Relaxed crystal structures

CdI2 (R-3m), relaxed in r2SCAN+rVV10:
{"group": "R-3m", "cell": {"a": 4.246, "c": 41.372}, "sites": [["Cd", "3a", 0, 0, 0], ["Cd", "3b", 0, 0, 0.5], ["I", "6c", 0, 0, 0.2918], ["I", "6c", 0, 0, 0.1251]]}

HgCd2Cl6 (R-3m), relaxed in r2SCAN+rVV10:
{"group": "R-3m", "cell": {"a": 3.853, "c": 52.323}, "sites": [["Hg", "3a", 0, 0, 0], ["Cd", "6c", 0, 0, 0.4447], ["Cl", "6c", 0, 0, 0.3618], ["Cl", "6c", 0, 0, 0.0841], ["Cl", "6c", 0, 0, 0.8053]]}

HgCd2Br4Cl2 (R-3m), relaxed in r2SCAN+rVV10:
{"group": "R-3m", "cell": {"a": 3.949, "c": 55.115}, "sites": [["Hg", "3a", 0, 0, 0], ["Cd", "6c", 0, 0, 0.4488], ["Br", "6c", 0, 0, 0.3631], ["Br", "6c", 0, 0, 0.0868], ["Cl", "6c", 0, 0, 0.8072]]}

HgCd2Br6 (R-3m), relaxed in r2SCAN+rVV10:
{"group": "R-3m", "cell": {"a": 3.998, "c": 56.537}, "sites": [["Hg", "3a", 0, 0, 0], ["Cd", "6c", 0, 0, 0.4447], ["Br", "6c", 0, 0, 0.3619], ["Br", "6c", 0, 0, 0.0838], ["Br", "6c", 0, 0, 0.8056]]}

Na2Cd3Cl8 (R-3m), relaxed in r2SCAN+rVV10:
{"group": "R-3m", "cell": {"a": 7.6, "c": 19.712}, "sites": [["Na", "6c", 0, 0, 0.1586], ["Cd", "9e", 0.5, 0, 0], ["Cl", "6c", 0, 0, 0.4082], ["Cl", "18h", 0.8266, 0.1734, 0.0763]]}

TlCd2Cl7 (R-3m), relaxed in r2SCAN+rVV10:
{"group": "R-3m", "cell": {"a": 7.519, "c": 35.148}, "sites": [["Tl", "6c", 0, 0, 0.0907], ["Cd", "9e", 0.5, 0, 0], ["Cd", "3b", 0, 0, 0.5], ["Cl", "6c", 0, 0, 0.373], ["Cl", "18h", 0.8329, 0.1671, 0.0429], ["Cl", "18h", 0.173, 0.827, 0.1223]]}

Cd2SbCl7 (R-3m), relaxed in r2SCAN+rVV10:
{"group": "R-3m", "cell": {"a": 7.644, "c": 41.469}, "sites": [["Sb", "6c", 0, 0, 0.2288], ["Cd", "9e", 0.5, 0, 0], ["Cd", "3a", 0, 0, 0], ["Cl", "6c", 0, 0, 0.368], ["Cl", "18h", 0.8342, 0.1658, 0.0349], ["Cl", "18h", 0.5112, 0.4888, 0.1315]]}

Hg2Cd3Cl10 (R-3m), relaxed in r2SCAN+rVV10:
{"group": "R-3m", "cell": {"a": 3.859, "c": 87.101}, "sites": [["Cd", "3a", 0, 0, 0], ["Cd", "6c", 0, 0, 0.3996], ["Hg", "6c", 0, 0, 0.7997], ["Cl", "6c", 0, 0, 0.3496], ["Cl", "6c", 0, 0, 0.05], ["Cl", "6c", 0, 0, 0.7493], ["Cl", "6c", 0, 0, 0.4493], ["Cl", "6c", 0, 0, 0.1501]]}

Li2Cd3Cl8 (R-3m), relaxed in r2SCAN+rVV10:
{"group": "R-3m", "cell": {"a": 3.884, "c": 70.156}, "sites": [["Cd", "3a", 0, 0, 0], ["Cd", "6c", 0, 0, 0.1258], ["Li", "6c", 0, 0, 0.728], ["Cl", "6c", 0, 0, 0.6866], ["Cl", "6c", 0, 0, 0.0622], ["Cl", "6c", 0, 0, 0.439], ["Cl", "6c", 0, 0, 0.8125]]}

Ag2Cd3Cl8 (R-3m), relaxed in r2SCAN+rVV10:
{"group": "R-3m", "cell": {"a": 4.005, "c": 70.781}, "sites": [["Cd", "3a", 0, 0, 0], ["Cd", "6c", 0, 0, 0.1276], ["Ag", "6c", 0, 0, 0.7253], ["Cl", "6c", 0, 0, 0.6857], ["Cl", "6c", 0, 0, 0.0694], ["Cl", "6c", 0, 0, 0.4419], ["Cl", "6c", 0, 0, 0.8132]]}

HgCd2Cl6 (R-3m), relaxed in r2SCAN+rVV10:
{"group": "R-3m", "cell": {"a": 3.854, "c": 104.597}, "sites": [["Hg", "6c", 0, 0, 0.6947], ["Cd", "6c", 0, 0, 0.0837], ["Cd", "6c", 0, 0, 0.4723], ["Cl", "6c", 0, 0, 0.3471], ["Cl", "6c", 0, 0, 0.0423], ["Cl", "6c", 0, 0, 0.7367], ["Cl", "6c", 0, 0, 0.4306], ["Cl", "6c", 0, 0, 0.1254], ["Cl", "6c", 0, 0, 0.8193]]}

Hg2Cd3Cl10 (R-3m), relaxed in r2SCAN+rVV10:
{"group": "R-3m", "cell": {"a": 7.574, "c": 28.889}, "sites": [["Hg", "6c", 0, 0, 0.0999], ["Cd", "9e", 0.5, 0, 0], ["Cl", "6c", 0, 0, 0.3837], ["Cl", "18h", 0.8289, 0.1711, 0.0516], ["Cl", "6c", 0, 0, 0.1799]]}

Cd3Zn2Cl10 (R-3m), relaxed in r2SCAN+rVV10:
{"group": "R-3m", "cell": {"a": 7.515, "c": 26.812}, "sites": [["Zn", "6c", 0, 0, 0.0905], ["Cd", "9e", 0.5, 0, 0], ["Cl", "6c", 0, 0, 0.3871], ["Cl", "18h", 0.8332, 0.1668, 0.056], ["Cl", "6c", 0, 0, 0.1695]]}

Cd3Zn2Cl10 (R-3m), relaxed in r2SCAN:
{"group": "R-3m", "cell": {"a": 7.575, "c": 27.367}, "sites": [["Zn", "6c", 0, 0, 0.089], ["Cd", "9e", 0.5, 0, 0], ["Cl", "6c", 0, 0, 0.3852], ["Cl", "18h", 0.8336, 0.1664, 0.0549], ["Cl", "6c", 0, 0, 0.1665]]}
